Relaxed point defects in Ca4P2O (I4/mmm)

Each is one defect in a periodic cell, named by the atoms that it adds and removes. Nearby atoms may have rearranged, and its site needn't be the most stable one. Unless it was free, the lattice is the bulk crystal's, which may come from another functional.

One O vacancy (Ca28O6P14, charge +2), loosely relaxed in r2SCAN+rVV10:
48
Lattice="8.9432 -4.4716 0 2.2358 6.7074 -7.4988 2.2358 6.7074 7.4988" pbc="T T T"
P 9.009 4.411 -5.474
P 4.41 4.537 -5.472
Ca 6.724 2.206 -4.896
Ca 6.692 6.74 -4.896
Ca 11.171 2.232 -4.68
Ca 8.914 -0.021 -2.604
Ca 4.527 4.5 -2.59
Ca 8.894 4.467 -2.591
Ca 4.485 8.955 -2.609
P 6.689 2.229 -2.059
P 6.731 6.711 -2.057
P 2.15 2.155 -2.023
P 2.245 6.703 -1.968
P 11.26 6.778 -2.022
Ca 8.938 -2.17 0.004
Ca 2.3 -0.003 -0.001
O 4.459 -0.005 -0.001
Ca 6.693 0.014 -0.003
O 8.934 -0.017 -0.003
Ca 4.473 2.245 -0.01
Ca 8.926 2.23 -0.012
Ca 2.243 4.48 -0.004
O 4.472 4.47 -0.004
Ca 6.708 4.47 -0.002
O 8.944 4.471 -0.005
Ca 11.174 4.46 -0.002
Ca 4.491 6.711 0.006
Ca 8.946 6.695 0.003
Ca 6.723 8.928 -0.004
O 8.958 8.946 -0.005
Ca 11.117 8.944 -0.004
O 4.483 8.958 -0.002
Ca 4.481 11.111 -0.008
P 2.16 2.163 2.015
P 11.173 2.237 1.962
P 11.267 6.786 2.019
P 6.689 2.228 2.053
P 6.73 6.714 2.052
Ca 8.934 -0.014 2.603
Ca 8.892 4.443 2.583
Ca 4.523 4.472 2.584
Ca 4.502 8.961 2.598
Ca 2.247 6.708 4.67
Ca 6.725 2.205 4.892
Ca 6.696 6.732 4.891
P 9.009 4.403 5.464
P 4.41 4.533 5.467
Ca 6.709 4.47 7.497

One O vacancy (Ca28O6P14, charge +1, atomic moments summing to 0.2 μB), relaxed in r2SCAN+rVV10:
48
Lattice="8.9432 -4.4716 0 2.2358 6.7074 -7.4988 2.2358 6.7074 7.4988" pbc="T T T"
P 8.975 4.434 -5.473
P 4.438 4.509 -5.472
Ca 6.724 2.22 -4.895
Ca 6.697 6.724 -4.899
Ca 2.237 6.702 -4.722
Ca 8.927 -0.022 -2.601
Ca 4.502 4.479 -2.593
Ca 8.922 4.474 -2.591
Ca 4.486 8.962 -2.601
P 2.192 2.19 -2.03
P 6.698 2.228 -2.042
P 2.24 6.705 -1.981
P 6.723 6.707 -2.044
P 11.227 6.744 -2.029
Ca 8.942 -2.214 -0.001
Ca 2.259 0.002 -0.003
O 4.452 -0.003 -0.002
Ca 6.695 0.003 -0.003
O 8.935 -0.024 -0.004
Ca 4.468 2.24 -0.008
Ca 8.933 2.227 -0.005
Ca 2.239 4.475 -0.005
O 4.473 4.472 -0.003
Ca 6.709 4.471 -0.003
O 8.945 4.469 -0.004
Ca 11.179 4.466 -0.001
Ca 4.485 6.714 -0.001
Ca 8.95 6.701 0.001
Ca 6.723 8.937 -0.002
O 8.966 8.944 -0.004
Ca 11.159 8.939 -0.003
O 4.483 8.965 -0.002
Ca 4.477 11.155 -0.005
P 2.192 2.197 2.023
P 6.694 2.234 2.038
P 11.178 2.235 1.975
P 6.72 6.713 2.036
P 11.226 6.751 2.024
Ca 8.931 -0.022 2.595
Ca 4.496 4.466 2.585
Ca 8.917 4.463 2.586
Ca 4.491 8.964 2.595
Ca 2.239 6.711 4.717
Ca 6.721 2.218 4.893
Ca 6.694 6.72 4.89
P 8.98 4.432 5.466
P 4.443 4.506 5.467
Ca 6.709 4.47 7.496

One P vacancy (Ca28O7P13, charge +3), relaxed in r2SCAN+rVV10:
48
Lattice="8.9432 -4.4716 0 2.2358 6.7074 -7.4988 2.2358 6.7074 7.4988" pbc="T T T"
Ca 6.711 4.472 -7.465
O 2.238 6.707 -7.437
P 8.992 4.441 -5.43
P 4.428 4.505 -5.432
Ca 2.244 6.702 -5.065
Ca 6.844 2.207 -4.903
Ca 6.576 6.737 -4.898
Ca 8.698 -0.226 -2.58
Ca 4.682 4.215 -2.601
Ca 8.732 4.725 -2.597
Ca 4.713 9.179 -2.581
P 6.785 2.201 -2.041
P 2.242 2.274 -2.032
P 6.635 6.741 -2.039
P 11.178 6.663 -2.03
O 8.966 0.016 -0.177
O 4.451 4.492 -0.173
O 8.966 4.453 -0.172
O 4.451 8.927 -0.174
Ca 2.243 0.02 -0.058
Ca 11.176 8.922 -0.059
Ca 8.919 -2.246 -0.016
O 4.479 0.005 0.013
Ca 4.504 2.229 0.041
Ca 6.708 4.472 -0.002
Ca 8.913 6.714 0.042
O 8.94 8.939 0.017
Ca 4.5 11.189 -0.021
Ca 6.705 -0.033 0.08
Ca 8.829 2.228 0.092
Ca 2.235 4.332 0.117
Ca 11.182 4.611 0.119
Ca 4.59 6.716 0.088
Ca 6.713 8.978 0.078
P 2.236 6.707 1.87
P 6.7 2.264 2.048
P 6.717 6.682 2.047
P 2.206 2.22 2.075
P 11.215 6.729 2.073
Ca 8.844 4.437 2.648
Ca 4.572 4.502 2.645
Ca 8.92 -0.09 2.672
Ca 4.501 9.03 2.67
Ca 2.239 6.713 4.802
Ca 6.676 2.235 4.922
Ca 6.743 6.715 4.921
P 8.923 4.415 5.469
P 4.499 4.521 5.469

One P vacancy (Ca28O7P13, charge +1), loosely relaxed in r2SCAN+rVV10:
48
Lattice="8.9432 -4.4716 0 2.2358 6.7074 -7.4988 2.2358 6.7074 7.4988" pbc="T T T"
Ca 6.71 4.471 -7.486
O 2.238 6.708 -7.411
P 4.464 4.471 -5.43
P 8.946 4.476 -5.435
Ca 6.789 2.217 -4.91
Ca 6.636 6.732 -4.905
Ca 2.236 6.701 -4.836
Ca 8.814 -0.147 -2.591
Ca 4.565 4.32 -2.593
Ca 8.847 4.623 -2.596
Ca 4.602 9.098 -2.592
P 6.712 2.219 -2.056
P 6.706 6.723 -2.058
P 2.223 2.231 -2.047
P 11.185 6.715 -2.049
O 8.949 -0.002 -0.058
O 4.468 4.475 -0.077
O 8.95 4.469 -0.06
O 4.469 8.945 -0.089
Ca 8.934 -2.247 0.045
Ca 2.235 0.007 0.001
O 4.474 -0.002 0.009
Ca 6.705 -0.009 0.038
Ca 4.482 2.228 0.02
Ca 8.912 2.232 -0.034
Ca 2.238 4.419 0.007
Ca 6.71 4.473 0.007
Ca 11.179 4.526 -0.003
Ca 4.504 6.713 -0.032
Ca 8.931 6.715 0.033
O 8.944 8.944 0.018
Ca 11.184 8.935 0
Ca 6.713 8.957 0.033
Ca 4.483 11.192 0.032
P 6.721 2.246 2.039
P 2.239 6.712 1.957
P 6.691 6.703 2.046
P 2.24 2.25 2.058
P 11.187 6.686 2.052
Ca 8.962 0 2.605
Ca 8.918 4.421 2.59
Ca 4.508 4.512 2.595
Ca 4.469 8.938 2.608
Ca 6.709 2.233 4.901
Ca 2.237 6.706 4.879
Ca 6.711 6.709 4.908
P 8.943 4.449 5.452
P 4.484 4.49 5.451

One P vacancy (Ca28O7P13, charge +2, atomic moments summing to 0.2 μB), relaxed in r2SCAN+rVV10:
48
Lattice="8.9432 -4.4716 0 2.2358 6.7074 -7.4988 2.2358 6.7074 7.4988" pbc="T T T"
Ca 6.711 4.472 -7.476
O 2.238 6.708 -7.373
P 4.445 4.485 -5.434
P 8.972 4.463 -5.436
Ca 6.8 2.22 -4.903
Ca 2.24 6.702 -4.949
Ca 6.623 6.723 -4.901
Ca 8.752 -0.194 -2.58
Ca 4.633 4.262 -2.597
Ca 8.782 4.681 -2.597
Ca 4.663 9.139 -2.58
P 2.229 2.24 -2.035
P 6.751 2.204 -2.043
P 6.672 6.738 -2.045
P 11.191 6.699 -2.034
O 4.459 4.482 -0.158
O 8.957 4.463 -0.151
O 8.955 0.004 -0.142
O 4.463 8.939 -0.141
Ca 8.927 -2.248 0.02
Ca 2.237 0.015 -0.019
O 4.474 0.002 0.02
Ca 4.494 2.23 0.03
Ca 8.874 2.23 0.022
Ca 6.708 4.472 0.001
Ca 4.543 6.714 0.02
Ca 8.922 6.714 0.037
O 8.945 8.941 0.03
Ca 11.182 8.928 -0.021
Ca 4.49 11.192 0.015
Ca 6.704 -0.021 0.06
Ca 2.235 4.375 0.052
Ca 11.182 4.569 0.053
Ca 6.714 8.966 0.058
P 2.236 6.708 1.904
P 6.718 2.263 2.036
P 6.697 6.684 2.037
P 2.233 2.248 2.067
P 11.188 6.697 2.063
Ca 8.94 -0.037 2.645
Ca 8.884 4.432 2.627
Ca 4.536 4.505 2.628
Ca 4.482 8.977 2.644
Ca 2.238 6.713 4.82
Ca 6.695 2.232 4.91
Ca 6.725 6.715 4.911
P 8.935 4.424 5.471
P 4.486 4.513 5.473

One Ca vacancy (Ca27O7P14, charge -2), loosely relaxed in r2SCAN+rVV10:
48
Lattice="8.9432 -4.4716 0 2.2358 6.7074 -7.4988 2.2358 6.7074 7.4988" pbc="T T T"
P 4.429 4.486 -5.461
P 8.8 4.484 -5.343
Ca 11.167 2.376 -5.002
Ca 6.755 2.25 -4.9
Ca 6.709 6.706 -4.914
Ca 4.417 4.462 -2.607
Ca 8.914 4.465 -2.552
Ca 4.489 8.958 -2.553
Ca 8.957 -0.136 -2.519
P 2.375 2.222 -2.15
P 11.174 2.232 -2.076
P 11.176 6.7 -2.077
P 6.751 2.214 -2.047
P 6.709 6.708 -2.047
O 8.933 -4.456 -0.011
Ca 6.785 -0.308 -0.008
O 4.47 -0.004 -0.009
O 8.946 -0.018 0.004
Ca 2.156 0.3 -0.001
Ca 4.676 2.199 -0.005
Ca 8.942 2.178 0.001
Ca 2.159 4.149 -0.007
O 4.446 4.442 -0.003
Ca 6.707 4.543 -0.003
O 8.941 4.471 -0.002
Ca 11.175 4.472 -0.002
Ca 4.357 6.666 -0.004
Ca 9.053 6.743 -0.004
O 4.466 8.94 -0.003
Ca 6.701 8.869 -0.007
O 8.96 8.966 -0.006
Ca 11.245 9.264 -0.002
Ca 4.47 11.233 -0.005
Ca 8.736 11.208 -0.004
P 6.743 2.224 2.041
P 6.706 6.714 2.034
P 2.372 2.23 2.147
P 2.239 6.714 2.068
P 11.176 6.717 2.062
Ca 8.955 -0.144 2.495
Ca 8.921 4.456 2.547
Ca 4.491 8.951 2.549
Ca 4.42 4.459 2.599
Ca 6.762 2.253 4.892
Ca 6.703 6.709 4.9
Ca 11.163 2.393 4.989
P 8.802 4.481 5.343
P 4.429 4.484 5.451

One interstitial O atom (Ca28O8P14, charge -2), relaxed in r2SCAN+rVV10:
50
Lattice="8.9432 -4.4716 0 2.2358 6.7074 -7.4988 2.2358 6.7074 7.4988" pbc="T T T"
Ca 6.628 4.477 -7.424
P 4.403 4.523 -5.445
P 8.939 4.462 -5.444
Ca 6.802 2.19 -4.911
Ca 11.116 2.169 -4.897
Ca 6.71 6.704 -4.894
Ca 8.887 -0.308 -2.696
Ca 4.55 4.393 -2.588
Ca 8.93 4.517 -2.593
Ca 4.483 8.899 -2.59
P 2.301 6.697 -2.063
P 11.124 6.704 -2.065
P 6.715 2.23 -2.042
P 6.716 6.704 -2.027
P 2.496 2.193 -1.939
O 8.947 -0.046 -0.083
Ca 8.97 2.192 -0.111
Ca 2.263 4.412 -0.107
O 8.973 4.455 -0.106
Ca 11.181 4.473 -0.086
O 4.445 8.957 -0.102
Ca 11.155 8.998 -0.107
Ca 4.451 11.222 -0.108
Ca 2.242 0.037 0.001
Ca 6.704 -0.036 0.002
O 4.519 4.464 0.038
Ca 4.475 6.699 0.006
Ca 8.942 6.713 0.007
O 8.899 8.948 0.041
Ca 8.944 -2.236 0.105
Ca 4.556 2.227 0.071
Ca 6.757 4.467 0.118
Ca 6.661 8.948 0.114
O 4.473 -0.001 0.203
P 2.222 6.514 1.897
P 11.185 6.901 1.898
P 6.702 6.713 2.038
P 6.773 2.196 2.056
P 2.236 2.253 2.056
Ca 9.002 0.061 2.598
Ca 4.376 4.517 2.586
Ca 9.264 4.404 2.722
Ca 4.163 9.002 2.721
O 11.181 4.474 3.776
Ca 11.254 2.546 4.804
Ca 6.631 2.32 4.911
Ca 6.711 6.705 4.866
P 4.481 4.466 5.458
P 8.694 4.507 5.562
O 11.178 2.281 7.411

One interstitial O atom (Ca28O8P14, charge -1, atomic moments summing to 0.6 μB), relaxed in r2SCAN+rVV10:
50
Lattice="8.9432 -4.4716 0 2.2358 6.7074 -7.4988 2.2358 6.7074 7.4988" pbc="T T T"
Ca 6.623 4.475 -7.423
P 4.46 4.542 -5.463
P 8.98 4.454 -5.492
Ca 6.77 2.203 -4.917
Ca 2.251 6.734 -4.909
Ca 6.684 6.694 -4.908
Ca 8.874 -0.07 -2.653
Ca 4.517 4.402 -2.611
Ca 8.921 4.493 -2.617
Ca 4.563 8.927 -2.606
P 6.746 2.212 -2.057
P 2.288 6.681 -2.08
P 11.168 6.746 -2.082
P 2.534 2.216 -1.962
P 6.74 6.705 -2.042
O 4.472 8.952 -0.187
Ca 8.967 -2.236 -0.141
O 8.956 -0.028 -0.128
Ca 8.985 2.216 -0.061
Ca 2.279 4.44 -0.072
O 8.986 4.46 -0.135
Ca 11.202 4.473 -0.143
Ca 2.255 0.038 -0.033
Ca 6.716 -0.005 0.038
Ca 4.499 6.71 -0.01
Ca 8.946 6.702 -0.009
Ca 11.168 8.954 -0.034
Ca 4.49 11.193 -0.042
O 4.49 -0.003 0.146
Ca 4.553 2.235 0.067
O 4.529 4.474 0.053
Ca 6.765 4.466 0.053
Ca 6.671 8.935 0.147
O 8.919 8.944 0.056
P 2.257 6.611 1.936
P 11.206 6.802 1.943
P 6.784 2.212 2.042
P 2.216 2.253 2.016
P 6.762 6.673 2.034
Ca 8.984 -0.038 2.576
Ca 4.479 4.529 2.575
Ca 9.185 4.432 2.72
Ca 3.929 8.966 2.871
O 10.848 4.47 4.25
Ca 11.138 2.303 4.839
Ca 6.628 2.236 4.898
Ca 6.708 6.774 4.866
P 4.517 4.464 5.449
P 8.681 4.497 5.546
O 11.183 2.259 7.335

One interstitial P atom (Ca28O7P15, charge +1), relaxed in r2SCAN+rVV10:
50
Lattice="8.9432 -4.4716 0 2.2358 6.7074 -7.4988 2.2358 6.7074 7.4988" pbc="T T T"
Ca 6.67 4.416 -7.413
P 4.447 4.39 -5.575
P 8.831 4.372 -5.389
Ca 6.75 1.995 -4.936
Ca 6.743 6.866 -4.921
Ca 2.219 6.385 -4.816
Ca 5.262 4.42 -2.928
P 2.607 4.319 -2.666
Ca 8.723 -0.128 -2.57
Ca 4.556 8.993 -2.572
Ca 8.92 4.354 -2.541
P 6.708 2.12 -2.009
P 11.163 6.583 -2.001
P 6.743 6.661 -2.026
P 10.988 1.937 -1.921
P 2.009 2.265 -1.893
O 4.447 8.847 -0.152
Ca 4.432 2.246 -0.089
O 4.438 -0.013 -0.012
O 8.932 4.366 -0.04
Ca 4.449 6.604 -0.032
Ca 8.929 6.616 -0.046
O 8.92 8.864 -0.015
Ca 11.145 8.854 0.04
O 13.373 8.857 -0.007
Ca 4.461 11.096 -0.038
Ca 2.199 -0.055 0.067
Ca 6.661 -0.069 0.081
Ca 8.884 2.132 0.121
Ca 11.169 4.393 0.072
Ca 6.684 8.858 0.054
Ca 8.849 -2.327 0.185
O 8.892 -0.096 0.243
Ca 6.696 4.412 0.163
Ca 2.21 4.391 0.276
O 4.473 4.419 0.366
P 11.114 6.603 2.027
P 2.186 2.096 2.111
P 6.685 2.173 2.093
P 11.167 2.251 2.101
P 6.721 6.674 2.082
Ca 8.816 -0.1 2.685
Ca 8.969 4.397 2.651
Ca 4.517 4.473 2.672
Ca 4.425 8.998 2.708
Ca 11.048 2.167 4.946
Ca 6.692 2.236 4.966
Ca 6.766 6.526 4.951
P 8.894 4.405 5.525
P 4.473 4.465 5.499

One interstitial P atom (Ca28O7P15, charge +3), loosely relaxed in r2SCAN+rVV10:
50
Lattice="8.9432 -4.4716 0 2.2358 6.7074 -7.4988 2.2358 6.7074 7.4988" pbc="T T T"
O 11.158 2.23 -7.43
P 4.47 4.375 -5.452
P 8.925 4.443 -5.464
Ca 11.117 2.253 -4.98
Ca 6.735 6.629 -4.974
Ca 6.75 2.161 -4.884
P 4.466 6.683 -3.116
Ca 8.851 -0.168 -2.599
Ca 4.456 3.909 -2.6
Ca 8.934 4.447 -2.628
Ca 4.45 9.462 -2.6
P 2.55 6.683 -2.084
P 6.384 6.687 -2.075
P 2.213 2.164 -2.025
P 6.752 2.186 -2.035
P 11.118 6.711 -2.039
O 8.932 4.448 -0.255
O 8.958 0.001 -0.155
O 8.903 8.897 -0.155
Ca 8.931 -2.244 0.026
Ca 2.221 -0.023 0.005
Ca 6.706 -0.037 -0.023
Ca 8.898 2.215 0.042
Ca 2.239 4.429 0.039
O 4.468 4.421 0.017
Ca 6.69 4.408 0.023
Ca 11.169 4.495 0.036
Ca 8.956 6.683 0.038
O 4.448 8.947 0.033
Ca 6.677 8.944 0.036
Ca 11.154 8.936 -0.036
Ca 8.926 11.142 0.016
O 4.465 -0.038 0.072
Ca 4.463 2.187 0.124
Ca 4.458 6.685 0.082
Ca 4.453 11.185 0.123
P 6.732 2.211 2.035
P 11.13 2.239 2.008
P 2.206 2.294 2.049
P 6.728 6.659 2.009
P 11.133 6.702 2.035
Ca 8.88 0.034 2.615
Ca 4.514 4.489 2.601
Ca 4.421 8.874 2.594
Ca 8.926 4.446 2.66
Ca 11.167 2.254 4.896
Ca 6.775 2.355 4.9
Ca 6.698 6.658 4.893
P 4.464 4.493 5.477
P 8.931 4.451 5.472

One interstitial P atom (Ca28O7P15, charge -1), relaxed in r2SCAN+rVV10:
50
Lattice="8.9432 -4.4716 0 2.2358 6.7074 -7.4988 2.2358 6.7074 7.4988" pbc="T T T"
P 4.459 4.435 -5.434
P 8.946 4.549 -5.433
P 8.945 1.047 -5.236
Ca 6.657 6.658 -4.911
Ca 6.632 2.487 -4.755
Ca 11.266 2.505 -4.752
Ca 8.943 -0.039 -2.658
Ca 4.384 4.421 -2.555
Ca 8.888 4.616 -2.54
Ca 4.587 9.065 -2.52
P 2.316 2.168 -1.966
P 6.641 2.208 -1.963
P 2.271 6.557 -1.994
P 6.681 6.658 -2.045
P 11.187 6.656 -1.984
O 8.938 4.428 -0.192
O 8.922 8.892 -0.161
Ca 8.991 -2.272 -0.075
Ca 8.901 2.183 -0.067
Ca 11.185 4.244 -0.135
O 4.498 8.903 -0.148
Ca 11.175 9.078 -0.142
Ca 2.213 -0.104 -0.01
Ca 6.706 -0.05 0.047
O 8.946 -0.045 0.046
Ca 4.474 2.188 0.041
Ca 2.241 4.432 0.048
Ca 6.733 4.479 -0.013
Ca 4.505 6.661 -0.047
Ca 6.71 8.898 0.034
Ca 8.916 11.133 -0.046
O 4.458 -0.052 0.064
O 4.489 4.43 0.057
Ca 9.173 6.662 0.369
Ca 4.242 11.133 0.381
P 2.24 2.194 2.069
P 6.705 2.19 2.068
P 2.238 6.545 2.066
P 6.727 6.651 2.064
P 11.17 5.578 2.263
Ca 8.945 -0.046 2.594
Ca 4.523 4.426 2.587
Ca 8.851 4.12 2.747
Ca 4.544 8.601 2.733
Ca 6.799 6.667 4.941
Ca 6.594 2.029 4.976
Ca 2.297 6.468 4.958
P 4.51 4.428 5.45
P 8.92 4.533 5.509
O 2.245 6.66 7.31

One interstitial P atom (Ca28O7P15, charge -3), relaxed in r2SCAN+rVV10:
50
Lattice="8.9432 -4.4716 0 2.2358 6.7074 -7.4988 2.2358 6.7074 7.4988" pbc="T T T"
P 4.436 4.588 -5.416
P 8.906 4.562 -5.362
Ca 6.82 2.39 -4.929
Ca 11.194 2.485 -4.93
Ca 6.715 6.712 -4.891
Ca 8.971 0.429 -2.84
Ca 4.593 4.539 -2.518
Ca 9.09 4.51 -2.442
Ca 4.332 8.908 -2.439
P 2.821 2.203 -1.966
P 6.834 2.364 -2.037
P 6.712 6.71 -1.957
P 11.119 6.662 -2.041
P 2.309 6.75 -2.039
Ca 8.942 -2.236 -1.242
O 8.931 -0.105 -0.475
Ca 2.23 4.202 -0.115
Ca 11.193 9.21 -0.108
Ca 6.733 -0.199 -0.02
Ca 2.211 0.201 -0.004
Ca 4.735 2.203 0.025
Ca 9.007 2.15 0.011
Ca 6.771 4.564 0.044
Ca 4.413 11.268 -0.001
O 4.537 4.447 0.059
Ca 6.65 8.853 0.051
O 8.885 8.961 0.076
Ca 8.697 11.203 0.06
O 4.472 -0.001 0.17
O 9 4.452 0.197
Ca 4.318 6.674 0.153
Ca 9.108 6.737 0.152
O 4.421 8.964 0.2
Ca 11.181 4.469 0.783
P 2.108 6.088 1.887
P 11.335 7.321 1.891
P 6.736 2.136 2.078
P 2.276 2.151 2.141
P 6.709 6.707 2.076
Ca 8.944 -0.262 2.561
Ca 4.362 4.285 2.559
Ca 8.583 4.319 2.802
Ca 4.814 9.113 2.791
P 11.167 4.479 3.578
Ca 2.215 6.289 4.651
Ca 6.659 6.669 4.911
Ca 6.592 2.173 4.983
P 4.366 4.351 5.461
P 8.353 4.496 5.542
O 11.198 2.344 7.015

One interstitial P atom (Ca28O7P15, charge +2, atomic moments summing to 0.5 μB), relaxed in r2SCAN+rVV10:
50
Lattice="8.9432 -4.4716 0 2.2358 6.7074 -7.4988 2.2358 6.7074 7.4988" pbc="T T T"
O 11.167 2.227 -7.426
P 4.479 4.358 -5.505
P 8.93 4.446 -5.455
Ca 2.286 6.727 -4.955
Ca 6.755 2.168 -4.903
Ca 6.606 6.64 -4.949
P 4.461 6.675 -2.954
Ca 4.464 3.936 -2.66
Ca 4.451 9.423 -2.658
Ca 8.852 -0.152 -2.592
Ca 8.927 4.461 -2.621
P 11.126 6.724 -2.053
P 2.222 2.161 -2.049
P 6.739 2.172 -2.047
P 2.459 6.695 -2.023
P 6.482 6.682 -2.015
O 8.932 4.45 -0.226
O 8.945 -0.002 -0.137
O 8.917 8.901 -0.129
Ca 8.932 -2.246 0.022
Ca 2.222 -0.023 -0.049
Ca 6.694 -0.033 0.008
Ca 8.913 2.215 0.026
Ca 2.238 4.426 0.008
Ca 6.691 4.405 0.009
Ca 11.17 4.499 0.017
Ca 8.942 6.684 0.033
Ca 6.679 8.945 0.01
Ca 11.166 8.931 -0.007
Ca 8.929 11.144 0.015
O 4.457 -0.036 0.07
Ca 4.457 2.191 0.102
O 4.471 4.427 0.051
Ca 4.462 6.684 0.105
O 4.447 8.942 0.058
Ca 4.458 11.179 0.105
P 6.735 2.218 2.039
P 11.126 2.24 2.02
P 2.205 2.309 1.999
P 6.732 6.661 2.022
P 11.13 6.697 2.043
Ca 8.88 0.028 2.597
Ca 8.925 4.443 2.646
Ca 4.51 4.467 2.578
Ca 4.419 8.898 2.576
Ca 6.761 2.332 4.907
Ca 11.158 2.253 4.888
Ca 6.708 6.653 4.89
P 8.93 4.446 5.466
P 4.459 4.492 5.452

One interstitial P atom (Ca28O7P15, charge +4, atomic moments summing to 0.5 μB), loosely relaxed in r2SCAN+rVV10:
50
Lattice="8.9432 -4.4716 0 2.2358 6.7074 -7.4988 2.2358 6.7074 7.4988" pbc="T T T"
O 11.139 2.232 -7.45
P 8.924 4.448 -5.474
P 4.457 4.569 -5.314
Ca 10.944 2.259 -5.02
Ca 6.926 6.663 -5.015
Ca 6.788 2.14 -4.863
P 4.472 6.648 -3.342
Ca 8.879 -0.176 -2.597
Ca 8.914 4.458 -2.623
Ca 4.45 9.423 -2.56
Ca 4.46 3.902 -2.53
P 2.629 6.644 -2.196
P 6.322 6.661 -2.183
P 2.221 2.162 -1.996
P 6.751 2.19 -2.031
P 11.119 6.702 -2.033
O 8.933 4.447 -0.255
Ca 6.724 -0.042 -0.086
O 8.975 -0.003 -0.14
O 8.882 8.907 -0.127
Ca 11.135 8.943 -0.087
Ca 8.921 -2.249 0.014
Ca 2.222 -0.011 0.032
Ca 2.244 4.425 0.049
Ca 6.694 4.416 0.028
Ca 11.168 4.483 0.021
Ca 8.979 6.684 0.046
Ca 8.938 11.156 0.021
O 4.483 -0.036 0.058
Ca 4.484 2.177 0.136
Ca 8.878 2.213 0.052
O 4.468 4.411 0.074
Ca 4.464 6.682 0.054
Ca 6.671 8.947 0.055
O 4.453 8.956 0.083
Ca 4.428 11.197 0.127
P 6.736 2.212 2.046
P 11.133 2.22 1.99
P 6.723 6.692 1.993
P 11.124 6.697 2.04
P 2.208 2.194 2.123
Ca 8.859 0.038 2.631
Ca 4.532 4.502 2.618
Ca 4.366 8.855 2.616
Ca 8.933 4.448 2.664
Ca 11.164 2.235 4.905
Ca 6.755 2.371 4.907
Ca 6.695 6.666 4.902
P 8.928 4.45 5.466
P 4.455 4.482 5.521

One interstitial Ca atom (Ca29O7P14, charge +2), loosely relaxed in r2SCAN+rVV10:
50
Lattice="8.9432 -4.4716 0 2.2358 6.7074 -7.4988 2.2358 6.7074 7.4988" pbc="T T T"
P 4.576 4.516 -5.496
P 8.976 4.488 -5.53
Ca 6.739 2.35 -4.955
Ca 6.711 6.703 -4.961
Ca 2.284 6.839 -4.951
Ca 8.977 4.513 -2.632
Ca 4.468 4.622 -2.625
Ca 4.442 8.901 -2.634
Ca 8.988 0.568 -2.543
P 2.26 2.26 -2.157
P 6.716 2.308 -2.096
P 6.71 6.704 -2.092
P 11.21 2.341 -2.025
P 11.158 6.596 -2.022
Ca 8.944 -2.237 -0.188
O 4.472 -0.003 -0.221
Ca 6.678 4.499 -0.178
Ca 6.744 8.912 -0.178
Ca 2.243 -0.007 -0.08
Ca 6.703 0 -0.086
O 8.934 0.037 -0.099
Ca 4.467 2.238 -0.106
O 4.45 4.48 -0.082
O 8.969 8.929 -0.072
Ca 2.221 4.467 -0.042
Ca 11.197 8.949 -0.04
Ca 8.926 2.266 0.149
Ca 11.183 4.469 0.086
Ca 4.449 6.712 0.075
Ca 8.97 6.698 0.077
Ca 4.493 11.146 0.148
O 8.906 4.477 0.16
O 4.517 8.934 0.168
P 2.208 2.225 1.962
P 6.608 2.187 2.003
P 6.708 6.708 2.009
P 11.149 2.158 2.101
P 11.218 6.79 2.102
Ca 8.911 -0.138 2.549
Ca 4.446 4.346 2.538
Ca 8.36 4.426 2.523
Ca 5.059 8.98 2.527
Ca 11.177 4.473 3.684
Ca 6.721 2.086 4.882
Ca 6.705 6.71 4.865
Ca 2.201 6.148 4.959
P 8.913 4.44 5.337
P 4.47 4.391 5.398
Ca 6.718 4.462 7.397
O 2.248 6.67 7.41

O in place of one P atom (Ca28O8P13, charge +1), relaxed in r2SCAN+rVV10:
49
Lattice="8.9432 -4.4716 0 2.2358 6.7074 -7.4988 2.2358 6.7074 7.4988" pbc="T T T"
Ca 6.712 4.471 -7.427
P 9.018 4.41 -5.393
P 4.399 4.535 -5.39
Ca 6.869 2.167 -4.895
Ca 6.559 6.772 -4.892
Ca 2.237 6.686 -4.093
Ca 8.667 -0.359 -2.573
Ca 4.651 4.074 -2.632
Ca 8.776 4.87 -2.633
Ca 4.747 9.305 -2.578
P 6.725 2.126 -2.066
P 2.253 2.234 -2.068
P 11.172 6.702 -2.067
P 6.697 6.807 -2.065
O 2.235 6.692 -1.702
Ca 9.033 2.227 -0.312
Ca 4.389 6.714 -0.311
O 8.946 -0.031 -0.168
Ca 11.187 4.394 -0.221
Ca 2.235 4.549 -0.228
O 4.476 4.468 -0.24
O 8.948 4.474 -0.245
O 4.476 8.97 -0.168
Ca 2.207 -0.009 0.031
Ca 6.712 4.471 0.001
Ca 11.215 8.953 0.026
O 4.464 0 0.149
Ca 6.71 0.004 0.116
Ca 4.446 2.231 0.078
Ca 8.975 6.711 0.077
Ca 6.712 8.938 0.113
O 8.958 8.941 0.146
Ca 8.984 -2.28 0.161
Ca 4.439 11.222 0.15
P 2.24 6.712 1.927
P 6.763 2.272 1.998
P 6.661 6.675 1.997
P 2.244 2.306 2.088
P 11.184 6.646 2.088
Ca 9.05 0.103 2.581
Ca 8.934 4.315 2.57
Ca 4.488 4.622 2.564
Ca 4.38 8.839 2.581
Ca 6.693 2.285 4.884
Ca 2.238 6.713 4.915
Ca 6.726 6.664 4.884
P 8.856 4.416 5.471
P 4.564 4.522 5.47
O 2.241 6.708 7.224
